Relaxed structures: P-421c Pd4Se(001) on Fm-3m Cu(100)

2 cells of Pd4Se(001) on 9 of Cu(100), with [110] along [011]; the film is strained by +1.9% and +1.9% in the plane and −2.1% along its normal. The learned potential PET-MAD placed the film on the substrate, for up to three pairs of terminations. DFT then relaxed up to 6 Å on each side of the interface, with the rest of the substrate held and the rest of the film rigid, and the same atoms of each slab alone.

The interface (63 Cu, 40 Pd and 10 Se atoms), relaxed in r2SCAN+rVV10:
113
Lattice="7.5718 0 0 0 7.5718 0 0 0 38.4" pbc="T T F"
Cu 0 2.523 6.656
Cu 2.524 2.523 6.656
Cu 5.048 2.523 6.656
Cu 0 5.047 6.656
Cu 2.524 5.047 6.656
Cu 5.048 5.047 6.656
Cu 0 7.57 6.656
Cu 2.524 7.57 6.656
Cu 5.048 7.57 6.656
Cu 1.261 1.261 8.373
Cu 3.785 1.261 8.373
Cu 6.309 1.261 8.373
Cu 1.261 3.784 8.373
Cu 3.785 3.784 8.373
Cu 6.309 3.784 8.373
Cu 1.261 6.308 8.373
Cu 3.785 6.308 8.373
Cu 6.309 6.308 8.373
Cu 0.001 0.001 10.151
Cu 2.525 0.001 10.151
Cu 5.048 0.001 10.151
Cu 0.001 2.525 10.151
Cu 2.525 2.525 10.151
Cu 5.048 2.525 10.151
Cu 0.001 5.049 10.151
Cu 2.525 5.049 10.151
Cu 5.048 5.049 10.151
Cu 1.262 1.262 11.905
Cu 3.786 1.262 11.905
Cu 6.31 1.262 11.905
Cu 1.262 3.786 11.905
Cu 3.786 3.786 11.905
Cu 6.31 3.786 11.905
Cu 1.262 6.31 11.905
Cu 3.786 6.31 11.905
Cu 6.31 6.31 11.905
Cu 2.522 0.02 13.69
Cu 5.037 0.012 13.687
Cu 7.571 0.01 13.676
Cu 0.002 2.5 13.683
Cu 2.532 2.515 13.693
Cu 5.038 2.509 13.696
Cu 0.01 5.045 13.674
Cu 5.047 5.048 13.688
Cu 2.539 5.06 13.685
Cu 6.332 3.741 15.402
Cu 1.29 3.775 15.407
Cu 1.268 6.341 15.433
Cu 6.324 6.321 15.403
Cu 6.277 1.223 15.5
Cu 1.227 1.258 15.493
Cu 3.771 1.27 15.523
Cu 3.79 3.792 15.462
Cu 3.795 6.362 15.46
Cu 0.091 4.99 17.095
Cu 5.155 5.078 17.056
Cu 2.468 0.018 17.24
Cu 5.08 2.529 17.222
Cu 7.537 2.526 17.22
Cu 2.465 2.611 17.232
Cu 2.544 5.151 17.19
Cu 7.435 7.447 17.257
Cu 4.995 7.491 17.425
Pd 3.98 4.162 18.971
Pd 0.998 1.137 19.054
Pd 3.682 1.395 19.054
Pd 1.275 3.909 19.139
Pd 6.477 5.454 19.189
Pd 6.365 2.801 19.528
Pd 2.705 6.432 19.573
Pd 5.952 0.282 19.983
Se 0.538 6.738 20.669
Se 4.344 2.895 20.972
Pd 4.764 5.382 21.419
Pd 7.515 4.393 21.59
Pd 3.734 0.597 21.651
Pd 1.086 1.492 21.673
Pd 2.006 6.198 22.588
Pd 5.913 2.266 22.65
Pd 2.796 3.557 22.663
Pd 6.653 7.145 22.654
Se 0.556 2.958 23.535
Se 4.333 6.687 23.516
Pd 1.102 0.659 24.359
Pd 3.813 1.409 24.359
Pd 4.888 4.445 24.359
Pd 0.027 5.195 24.359
Pd 6.618 2.393 25.415
Pd 2.075 3.456 25.415
Pd 2.832 6.179 25.415
Pd 5.861 7.241 25.415
Se 4.347 2.929 26.274
Se 0.561 6.715 26.274
Pd 3.808 0.65 27.142
Pd 1.104 1.418 27.14
Pd 0.022 4.436 27.142
Pd 4.89 5.204 27.14
Pd 5.821 2.406 28.153
Pd 2.875 3.445 28.159
Pd 2.035 6.192 28.153
Pd 6.661 7.231 28.159
Se 0.562 2.93 29.032
Se 4.348 6.715 29.032
Pd 1.076 0.725 30.007
Pd 3.847 1.344 30.018
Pd 4.861 4.511 30.007
Pd 0.061 5.129 30.018
Pd 6.512 2.372 30.81
Pd 2.191 3.481 30.815
Pd 2.727 6.158 30.81
Pd 5.976 7.266 30.815
Se 4.353 2.934 31.812
Se 0.567 6.72 31.812

The strained slab of P-421c Pd4Se(001) alone (40 Pd and 10 Se atoms), relaxed in r2SCAN+rVV10:
50
Lattice="7.5718 0 0 0 7.5718 0 0 0 25.92" pbc="T T F"
Pd 1.142 0.839 6.542
Pd 3.831 1.229 6.54
Pd 4.922 4.617 6.541
Pd 0.038 5.007 6.541
Pd 6.667 2.461 7.382
Pd 2.083 3.385 7.385
Pd 2.885 6.253 7.379
Pd 5.866 7.165 7.382
Se 4.375 2.922 8.14
Se 0.589 6.708 8.132
Pd 3.835 0.611 9.174
Pd 1.126 1.449 9.174
Pd 0.049 4.396 9.174
Pd 4.912 5.234 9.173
Pd 5.853 2.396 10.156
Pd 2.896 3.447 10.159
Pd 2.066 6.184 10.153
Pd 6.683 7.23 10.156
Se 0.587 2.921 11.058
Se 4.373 6.707 11.058
Pd 1.128 0.654 11.893
Pd 3.839 1.403 11.894
Pd 4.914 4.44 11.893
Pd 0.054 5.189 11.894
Pd 6.644 2.388 12.95
Pd 2.858 6.174 12.95
Pd 2.101 3.45 12.95
Pd 5.887 7.236 12.95
Se 4.373 2.924 13.809
Se 0.587 6.71 13.809
Pd 3.834 0.645 14.677
Pd 1.13 1.413 14.675
Pd 0.048 4.43 14.677
Pd 4.916 5.199 14.675
Pd 5.847 2.4 15.687
Pd 2.901 3.44 15.693
Pd 2.062 6.186 15.687
Pd 6.687 7.226 15.693
Se 0.588 2.924 16.566
Se 4.374 6.71 16.566
Pd 1.102 0.719 17.542
Pd 4.888 4.505 17.542
Pd 3.873 1.338 17.553
Pd 0.087 5.124 17.553
Pd 6.539 2.367 18.345
Pd 2.217 3.475 18.35
Pd 2.753 6.153 18.345
Pd 6.003 7.261 18.35
Se 4.379 2.928 19.347
Se 0.593 6.714 19.347

The interface (63 Cu, 40 Pd and 10 Se atoms), relaxed in r2SCAN+rVV10:
113
Lattice="7.5718 0 0 0 7.5718 0 0 0 38.4" pbc="T T F"
Cu 0 2.523 6.844
Cu 2.524 2.523 6.844
Cu 5.048 2.523 6.844
Cu 0 5.047 6.844
Cu 2.524 5.047 6.844
Cu 5.048 5.047 6.844
Cu 0 7.57 6.844
Cu 2.524 7.57 6.844
Cu 5.048 7.57 6.844
Cu 1.261 1.261 8.562
Cu 3.785 1.261 8.562
Cu 6.309 1.261 8.562
Cu 1.261 3.784 8.562
Cu 3.785 3.784 8.562
Cu 6.309 3.784 8.562
Cu 1.261 6.308 8.562
Cu 3.785 6.308 8.562
Cu 6.309 6.308 8.562
Cu 0.001 0.001 10.34
Cu 2.525 0.001 10.34
Cu 5.048 0.001 10.34
Cu 0.001 2.525 10.34
Cu 2.525 2.525 10.34
Cu 5.048 2.525 10.34
Cu 0.001 5.049 10.34
Cu 2.525 5.049 10.34
Cu 5.048 5.049 10.34
Cu 1.262 1.262 12.094
Cu 3.786 1.262 12.094
Cu 6.31 1.262 12.094
Cu 1.262 3.786 12.094
Cu 3.786 3.786 12.094
Cu 6.31 3.786 12.094
Cu 1.262 6.31 12.094
Cu 3.786 6.31 12.094
Cu 6.31 6.31 12.094
Cu 0.017 2.519 13.884
Cu 2.515 2.522 13.872
Cu 5.047 2.523 13.886
Cu 0.027 5.051 13.864
Cu 2.522 5.051 13.869
Cu 5.053 5.054 13.872
Cu 0.017 7.57 13.879
Cu 2.512 7.568 13.879
Cu 5.043 7.569 13.875
Cu 3.734 1.248 15.629
Cu 6.328 1.239 15.623
Cu 3.768 3.812 15.628
Cu 6.355 3.812 15.6
Cu 3.766 6.295 15.648
Cu 6.343 6.313 15.623
Cu 1.266 1.256 15.704
Cu 1.301 3.784 15.675
Cu 1.286 6.305 15.689
Cu 5.047 2.545 17.198
Cu 5.01 7.546 17.31
Cu 7.537 2.556 17.392
Cu 0.077 5.027 17.389
Cu 5.119 5.069 17.361
Cu 2.552 2.561 17.473
Cu 2.506 7.535 17.472
Cu 7.522 7.557 17.469
Cu 2.625 5.005 17.561
Pd 6.013 1.342 19.13
Pd 1.145 1.392 19.272
Pd 4.361 3.634 19.335
Pd 1.242 6.181 19.38
Pd 3.988 6.376 19.408
Se 6.522 5.066 19.608
Se 3.496 1.187 19.926
Pd 7.161 3.045 20.863
Pd 2.216 3.492 20.863
Pd 6.239 7.086 20.977
Pd 1.758 0.692 21.828
Pd 4.67 1.831 21.926
Pd 5.216 4.622 21.861
Pd 0.741 5.601 21.954
Se 7.036 1.215 22.605
Se 2.999 5.038 22.654
Pd 3.709 7.254 23.53
Pd 2.568 2.773 23.581
Pd 7.411 3.488 23.596
Pd 6.361 6.559 23.666
Pd 0.869 0.682 24.619
Pd 5.408 1.759 24.623
Pd 4.655 4.468 24.619
Pd 1.622 5.545 24.623
Se 3.139 1.218 25.479
Se 6.924 5.004 25.479
Pd 7.464 2.737 26.342
Pd 2.603 3.487 26.342
Pd 3.678 6.523 26.342
Pd 6.389 7.273 26.342
Pd 1.598 0.686 27.355
Pd 4.675 1.75 27.359
Pd 5.383 4.472 27.355
Pd 0.889 5.536 27.359
Se 6.924 1.22 28.302
Se 3.138 5.006 28.302
Pd 2.653 2.702 29.067
Pd 7.409 3.524 29.065
Pd 6.439 6.488 29.067
Pd 3.624 7.31 29.065
Pd 1.01 0.665 30.148
Pd 4.796 4.451 30.148
Pd 5.27 1.775 30.152
Pd 1.484 5.561 30.152
Se 3.14 1.217 31.211
Se 6.926 5.003 31.211
Pd 7.497 2.642 31.607
Pd 2.581 3.584 31.609
Pd 3.711 6.428 31.607
Pd 6.367 7.37 31.609

The strained slab of P-421c Pd4Se(001) alone (40 Pd and 10 Se atoms), relaxed in r2SCAN+rVV10:
50
Lattice="7.5718 0 0 0 7.5718 0 0 0 25.6" pbc="T T F"
Se 6.97 4.998 6.601
Pd 0.777 1.022 6.823
Pd 5.61 1.4 6.818
Pd 4.702 4.127 7.041
Pd 1.671 5.861 7.04
Se 3.194 1.213 7.153
Pd 7.235 3.125 8.147
Pd 6.711 6.87 8.148
Pd 2.39 3.286 8.207
Pd 3.983 6.703 8.203
Pd 1.756 0.581 9.306
Pd 4.625 1.834 9.304
Pd 5.529 4.679 9.461
Pd 0.849 5.318 9.463
Se 6.977 1.208 9.886
Se 3.189 4.991 10.068
Pd 2.631 2.739 11.013
Pd 3.752 7.245 11.01
Pd 7.481 3.357 11.057
Pd 6.473 6.632 11.06
Pd 0.923 0.668 12.05
Pd 4.709 4.454 12.05
Pd 5.462 1.745 12.054
Pd 1.676 5.531 12.054
Se 3.192 1.204 12.91
Se 6.978 4.99 12.91
Pd 7.518 2.724 13.773
Pd 2.657 3.473 13.773
Pd 3.732 6.51 13.773
Pd 6.443 7.259 13.773
Pd 1.651 0.672 14.786
Pd 4.729 1.736 14.79
Pd 5.437 4.458 14.786
Pd 0.943 5.522 14.79
Se 6.978 1.206 15.733
Se 3.192 4.992 15.733
Pd 2.706 2.688 16.498
Pd 7.463 3.51 16.496
Pd 6.492 6.474 16.498
Pd 3.677 7.296 16.496
Pd 1.064 0.651 17.579
Pd 5.323 1.761 17.583
Pd 4.85 4.437 17.579
Pd 1.538 5.547 17.583
Se 3.194 1.203 18.642
Se 6.98 4.989 18.642
Pd 7.551 2.628 19.038
Pd 2.635 3.57 19.04
Pd 3.765 6.414 19.038
Pd 6.421 7.356 19.04

The interface (63 Cu, 40 Pd and 10 Se atoms), relaxed in r2SCAN+rVV10:
113
Lattice="7.5718 0 0 0 7.5718 0 0 0 38.4" pbc="T T F"
Cu 0 2.523 6.908
Cu 2.524 2.523 6.908
Cu 5.048 2.523 6.908
Cu 0 5.047 6.908
Cu 2.524 5.047 6.908
Cu 5.048 5.047 6.908
Cu 0 7.57 6.908
Cu 2.524 7.57 6.908
Cu 5.048 7.57 6.908
Cu 1.261 1.261 8.626
Cu 3.785 1.261 8.626
Cu 6.309 1.261 8.626
Cu 1.261 3.784 8.626
Cu 3.785 3.784 8.626
Cu 6.309 3.784 8.626
Cu 1.261 6.308 8.626
Cu 3.785 6.308 8.626
Cu 6.309 6.308 8.626
Cu 0.001 0.001 10.404
Cu 2.525 0.001 10.404
Cu 5.048 0.001 10.404
Cu 0.001 2.525 10.404
Cu 2.525 2.525 10.404
Cu 5.048 2.525 10.404
Cu 0.001 5.049 10.404
Cu 2.525 5.049 10.404
Cu 5.048 5.049 10.404
Cu 1.262 1.262 12.158
Cu 3.786 1.262 12.158
Cu 6.31 1.262 12.158
Cu 1.262 3.786 12.158
Cu 3.786 3.786 12.158
Cu 6.31 3.786 12.158
Cu 1.262 6.31 12.158
Cu 3.786 6.31 12.158
Cu 6.31 6.31 12.158
Cu 5.039 0.007 13.946
Cu 0.018 2.523 13.94
Cu 5.046 2.543 13.933
Cu 0.013 5.038 13.932
Cu 2.513 5.034 13.943
Cu 5.04 5.046 13.934
Cu 0.009 7.567 13.948
Cu 2.507 7.566 13.942
Cu 2.51 2.53 13.953
Cu 3.753 1.304 15.677
Cu 6.332 1.298 15.669
Cu 3.778 3.805 15.741
Cu 6.333 3.806 15.699
Cu 1.256 6.263 15.746
Cu 3.748 6.295 15.691
Cu 6.308 6.29 15.675
Cu 1.264 1.228 15.772
Cu 1.268 3.756 15.77
Cu 5.031 0.056 17.294
Cu 5.146 2.635 17.428
Cu 7.47 7.505 17.443
Cu 2.518 2.504 17.544
Cu 7.521 4.979 17.509
Cu 5.041 5.151 17.495
Cu 2.544 7.479 17.494
Cu 7.554 2.465 17.553
Cu 2.55 5.014 17.574
Se 4.119 1.343 19.21
Pd 1.166 0.979 19.331
Pd 4.043 3.843 19.442
Pd 1.174 3.761 19.467
Pd 5.444 6.738 19.608
Se 0.304 6.174 19.71
Pd 6.283 1.971 20.128
Pd 2.714 6.147 20.073
Pd 6.503 4.564 21.001
Pd 3.069 1.063 21.323
Se 0.793 2.334 21.541
Se 4.483 5.872 21.771
Pd 0.523 7.316 22.026
Pd 4.132 3.477 22.188
Pd 5.458 0.515 22.429
Pd 1.504 4.561 22.376
Pd 6.802 2.761 23.378
Pd 3.021 6.716 23.501
Pd 2.162 1.875 23.616
Pd 6.087 5.506 23.574
Se 4.531 2.3 24.318
Se 0.745 6.086 24.318
Pd 5.071 0.034 25.181
Pd 0.21 0.783 25.181
Pd 1.285 3.819 25.181
Pd 3.996 4.569 25.181
Pd 3.015 1.768 26.238
Pd 6.043 2.83 26.238
Pd 6.801 5.554 26.238
Pd 2.257 6.616 26.238
Se 0.744 2.303 27.062
Se 4.53 6.089 27.062
Pd 0.221 0.006 27.96
Pd 5.058 0.811 27.959
Pd 4.007 3.792 27.96
Pd 1.272 4.597 27.959
Pd 2.208 1.796 28.952
Pd 6.851 2.813 28.952
Pd 5.994 5.582 28.952
Pd 3.065 6.599 28.952
Se 4.531 2.298 29.953
Se 0.745 6.084 29.953
Pd 5.015 0.012 30.761
Pd 0.262 0.796 30.756
Pd 1.23 3.798 30.761
Pd 4.048 4.582 30.756
Pd 2.807 1.753 31.554
Pd 6.257 2.833 31.556
Pd 6.593 5.538 31.554
Pd 2.471 6.619 31.556

The strained slab of P-421c Pd4Se(001) alone (40 Pd and 10 Se atoms), relaxed in r2SCAN+rVV10:
50
Lattice="7.5718 0 0 0 7.5718 0 0 0 25.92" pbc="T T F"
Se 4.476 2.292 6.62
Se 0.702 6.072 6.62
Pd 5.035 0.074 7.537
Pd 0.136 0.716 7.538
Pd 1.251 3.853 7.536
Pd 3.921 4.51 7.537
Pd 2.955 1.76 8.438
Pd 6.005 2.82 8.435
Pd 6.742 5.547 8.433
Pd 2.219 6.605 8.44
Se 0.693 2.286 9.336
Se 4.483 6.074 9.336
Pd 5.025 0.798 10.218
Pd 3.936 3.778 10.22
Pd 1.239 4.582 10.218
Pd 0.148 7.563 10.221
Pd 2.188 1.733 11.24
Pd 6.773 2.84 11.242
Pd 5.974 5.518 11.241
Pd 2.988 6.626 11.242
Se 4.48 2.285 12.107
Se 0.694 6.071 12.107
Pd 5.02 0.018 12.969
Pd 0.159 0.768 12.97
Pd 1.234 3.804 12.969
Pd 3.945 4.554 12.97
Pd 2.964 1.753 14.026
Pd 5.992 2.815 14.026
Pd 6.75 5.539 14.026
Pd 2.206 6.601 14.026
Se 0.693 2.288 14.85
Se 4.479 6.073 14.85
Pd 5.007 0.796 15.747
Pd 3.956 3.777 15.749
Pd 1.221 4.582 15.747
Pd 0.17 7.563 15.749
Pd 2.157 1.781 16.741
Pd 6.8 2.798 16.741
Pd 5.943 5.566 16.741
Pd 3.014 6.584 16.741
Se 4.48 2.283 17.742
Se 0.694 6.069 17.742
Pd 0.211 0.78 18.545
Pd 1.179 3.783 18.549
Pd 3.997 4.566 18.545
Pd 4.965 7.569 18.549
Pd 2.756 1.737 19.342
Pd 6.206 2.818 19.345
Pd 6.542 5.523 19.342
Pd 2.42 6.604 19.345
